Relaxed point defects in NaBiTe2 (C2/c)

Each is one defect in a periodic cell, named by the atoms that it adds and removes. Nearby atoms may have rearranged, and its site needn't be the most stable one. Unless it was free, the lattice is the bulk crystal's, which may come from another functional.

One Bi vacancy (Bi15Na16Te32), relaxed in r2SCAN+rVV10:
63
Lattice="-8.8741 -9.1039 0.0102 8.8741 -9.1039 -0.0102 -26.4712 0 12.9518" pbc="T T T"
Te -3.374 -10.157 1.545
Te 1.115 -5.628 1.52
Te -3.321 -1.094 1.529
Te -0.841 -12.784 1.59
Na -5.511 -12.489 1.615
Bi -5.483 -8.206 1.636
Bi 3.441 -8.088 1.64
Na -10.022 -7.978 1.642
Na -1.11 -7.939 1.618
Bi -1.097 -3.64 1.611
Na -5.547 -3.322 1.632
Te -3.235 -14.755 1.687
Te -7.771 -10.159 1.722
Te 1.139 -10.189 1.698
Te -3.362 -5.612 1.713
Te -9.893 -3.541 4.655
Na -7.719 -14.854 4.755
Bi -12.145 -14.535 4.85
Te -9.913 -12.575 4.772
Na -3.252 -10.315 4.836
Bi -16.581 -10.003 4.813
Bi -7.7 -9.994 4.838
Te -14.384 -8.043 4.802
Te -5.472 -8.028 4.777
Bi -12.123 -5.462 4.774
Te -14.418 -12.619 4.928
Na -12.169 -10.308 4.856
Te -9.943 -8.034 4.936
Te -9.935 -17.123 4.982
Te -5.514 -12.597 4.986
Na -7.72 -5.783 5.018
Te -16.515 -10.196 8.003
Te -20.956 -5.641 8.016
Te -12.06 -5.636 7.979
Te -16.531 -1.108 8.014
Bi -14.308 -12.803 8.112
Na -18.749 -12.459 8.087
Bi -18.717 -8.252 8.106
Bi -9.859 -8.252 8.107
Na -23.202 -7.923 8.132
Na -14.293 -7.928 8.098
Bi -14.187 -3.622 8.087
Na -18.781 -3.347 8.063
Te -16.566 -14.741 8.216
Te -21.016 -10.206 8.194
Te -12.118 -10.197 8.183
Te -16.556 -5.629 8.235
Bi -25.423 -14.501 11.16
Te -27.578 -8.034 11.248
Te -23.139 -3.482 11.238
Na -20.937 -14.856 11.298
Te -23.161 -12.596 11.284
Na -25.349 -10.272 11.337
Na -16.5 -10.304 11.307
Bi -29.859 -9.97 11.333
Te -18.71 -8.035 11.269
Na -20.93 -5.744 11.317
Bi -25.41 -5.427 11.347
Te -23.171 -17.133 11.41
Te -18.755 -12.563 11.428
Bi -20.972 -9.964 11.351
Te -23.175 -7.989 11.444
Te -27.579 -12.575 11.56
